Relaxed surfaces of Pd6AsS (P21/m)

Miller indices refer to the conventional cell with roughly a = 6.0 Å, b = 7.5 Å, c = 5.2 Å, beta = 90.5°. A slab's termination, or an adsorbate's site, needn't be the most stable one. Unless it was free, the lattice is the bulk crystal's, which may come from another functional.

A (111) slab (4 As, 24 Pd and 4 S atoms), relaxed in RPBE with the first 16 atoms held:
32
Lattice="8.177 0 0 3.4382 8.7084 0 0 0 21.3212" pbc="T T F"
Pd 4.423 4.102 9.123
Pd 5.785 1.376 9.22
As 2.565 5.766 9.154
S 6.384 5.579 9.498
Pd 6.814 8.223 9.683
Pd 0.633 0.917 10.066
Pd 7.402 3.54 10.289
Pd 4.423 6.699 10.532
Pd 9.794 7.552 10.789
Pd 3.376 2.004 11.032
Pd 1.969 4.626 11.256
Pd 7.402 6.029 11.639
S 7.832 8.672 11.823
Pd 4.994 4.167 12.101
Pd 6.356 1.442 12.198
As 3.474 8.486 12.168
S 7.235 1.3 7.069
Pd 1.342 0.868 7.457
Pd 7.305 3.478 7.637
Pd 5.163 6.767 7.893
Pd 10.73 7.934 8.109
As 3.428 1.753 8.521
Pd 8.4 6.093 8.504
Pd 1.659 3.438 8.769
Pd 0.942 2.105 12.552
As 7.351 3.79 12.8
Pd 5.816 8.159 12.817
Pd 3.487 6.318 13.212
Pd 9.053 7.485 13.429
Pd 3.473 2.066 13.685
Pd 9.437 4.676 13.864
S 3.543 4.243 14.253

A (111) slab (4 As, 24 Pd and 4 S atoms), relaxed in RPBE with the first 16 atoms held:
32
Lattice="8.177 0 0 3.4382 8.7084 0 0 0 21.3212" pbc="T T F"
S 7.235 1.3 5.819
Pd 1.342 0.868 6.207
Pd 7.305 3.478 6.387
Pd 5.163 6.767 6.643
Pd 10.73 7.934 6.859
As 3.428 1.753 7.271
Pd 8.4 6.093 7.254
Pd 1.659 3.438 7.519
Pd 4.423 4.102 7.873
As 2.565 5.766 7.904
Pd 5.785 1.376 7.97
S 6.384 5.579 8.248
Pd 6.814 8.223 8.433
Pd 0.633 0.917 8.816
Pd 7.402 3.54 9.039
Pd 4.423 6.699 9.282
Pd 9.723 7.62 9.422
Pd 3.374 2.128 9.759
Pd 2.114 4.706 10.025
Pd 7.319 6.136 10.365
Pd 4.925 4.414 10.848
As 7.94 0.033 10.915
Pd 6.082 1.739 10.868
Pd 8.973 2.334 11.225
Pd 5.721 8.423 11.155
As 7.15 3.942 11.567
S 4.001 1.068 11.862
Pd 3.284 6.532 11.913
Pd 8.806 7.932 11.968
Pd 8.998 5.206 12.434
Pd 3.142 3.15 12.487
S 2.752 5.082 13.669

A (111) slab with H added as an adsorbate (4 As, 1 H, 24 Pd and 4 S atoms), relaxed in RPBE with the first 16 atoms held:
33
Lattice="8.177 0 0 3.4382 8.7084 0 0 0 21.3212" pbc="T T F"
S 7.235 1.3 5.819
Pd 1.342 0.868 6.207
Pd 7.305 3.478 6.387
Pd 5.163 6.767 6.643
Pd 10.73 7.934 6.859
As 3.428 1.753 7.271
Pd 8.4 6.093 7.254
Pd 1.659 3.438 7.519
Pd 4.423 4.102 7.873
As 2.565 5.766 7.904
Pd 5.785 1.376 7.97
S 6.384 5.579 8.248
Pd 6.814 8.223 8.433
Pd 0.633 0.917 8.816
Pd 7.402 3.54 9.039
Pd 4.423 6.699 9.282
Pd 9.704 7.614 9.419
Pd 3.356 2.15 9.745
Pd 2.089 4.722 10.027
Pd 7.274 6.093 10.407
Pd 6.093 1.693 10.834
Pd 4.933 4.383 10.83
As 11.406 8.693 10.894
Pd 8.985 2.299 11.221
Pd 5.744 8.445 11.16
As 7.146 3.849 11.566
S 3.995 1.166 11.843
Pd 3.281 6.498 11.917
Pd 8.773 7.978 11.986
H 7.812 6.523 12.183
Pd 3.103 3.219 12.492
Pd 8.959 5.167 12.499
S 2.75 5.118 13.72

A (111) slab with H added as an adsorbate (4 As, 1 H, 24 Pd and 4 S atoms), relaxed in RPBE with the first 16 atoms held:
33
Lattice="8.177 0 0 3.4382 8.7084 0 0 0 21.3212" pbc="T T F"
S 7.235 1.3 5.819
Pd 1.342 0.868 6.207
Pd 7.305 3.478 6.387
Pd 5.163 6.767 6.643
Pd 10.73 7.934 6.859
As 3.428 1.753 7.271
Pd 8.4 6.093 7.254
Pd 1.659 3.438 7.519
Pd 4.423 4.102 7.873
As 2.565 5.766 7.904
Pd 5.785 1.376 7.97
S 6.384 5.579 8.248
Pd 6.814 8.223 8.433
Pd 0.633 0.917 8.816
Pd 7.402 3.54 9.039
Pd 4.423 6.699 9.282
Pd 9.712 7.616 9.441
Pd 3.364 2.149 9.754
Pd 2.092 4.718 10.023
Pd 7.278 6.077 10.384
Pd 4.958 4.367 10.825
Pd 6.138 1.671 10.861
As 11.458 8.675 10.893
Pd 9.008 2.289 11.222
Pd 5.809 8.423 11.241
As 7.175 3.86 11.576
H 7.084 7.1 11.849
S 4.031 1.248 11.862
Pd 3.274 6.498 11.93
Pd 8.659 7.944 11.995
Pd 3.101 3.269 12.501
Pd 8.972 5.202 12.453
S 2.693 5.156 13.749

A (111) slab with H added as an adsorbate (4 As, 1 H, 24 Pd and 4 S atoms), relaxed in RPBE with the first 16 atoms held:
33
Lattice="8.177 0 0 3.4382 8.7084 0 0 0 21.3212" pbc="T T F"
S 7.235 1.3 5.819
Pd 1.342 0.868 6.207
Pd 7.305 3.478 6.387
Pd 5.163 6.767 6.643
Pd 10.73 7.934 6.859
As 3.428 1.753 7.271
Pd 8.4 6.093 7.254
Pd 1.659 3.438 7.519
Pd 4.423 4.102 7.873
As 2.565 5.766 7.904
Pd 5.785 1.376 7.97
S 6.384 5.579 8.248
Pd 6.814 8.223 8.433
Pd 0.633 0.917 8.816
Pd 7.402 3.54 9.039
Pd 4.423 6.699 9.282
Pd 9.732 7.626 9.427
Pd 3.381 2.131 9.766
Pd 2.12 4.699 10.027
Pd 7.333 6.132 10.346
Pd 4.92 4.428 10.842
As 7.952 0.051 10.911
Pd 6.074 1.753 10.899
Pd 5.736 8.436 11.137
Pd 8.967 2.337 11.222
As 7.155 3.962 11.549
S 3.984 1.1 11.889
Pd 3.201 6.575 11.892
Pd 8.763 7.935 11.954
Pd 9.025 5.154 12.443
Pd 3.129 3.153 12.51
S 2.954 5.123 13.826
H 9.937 5.219 14.519
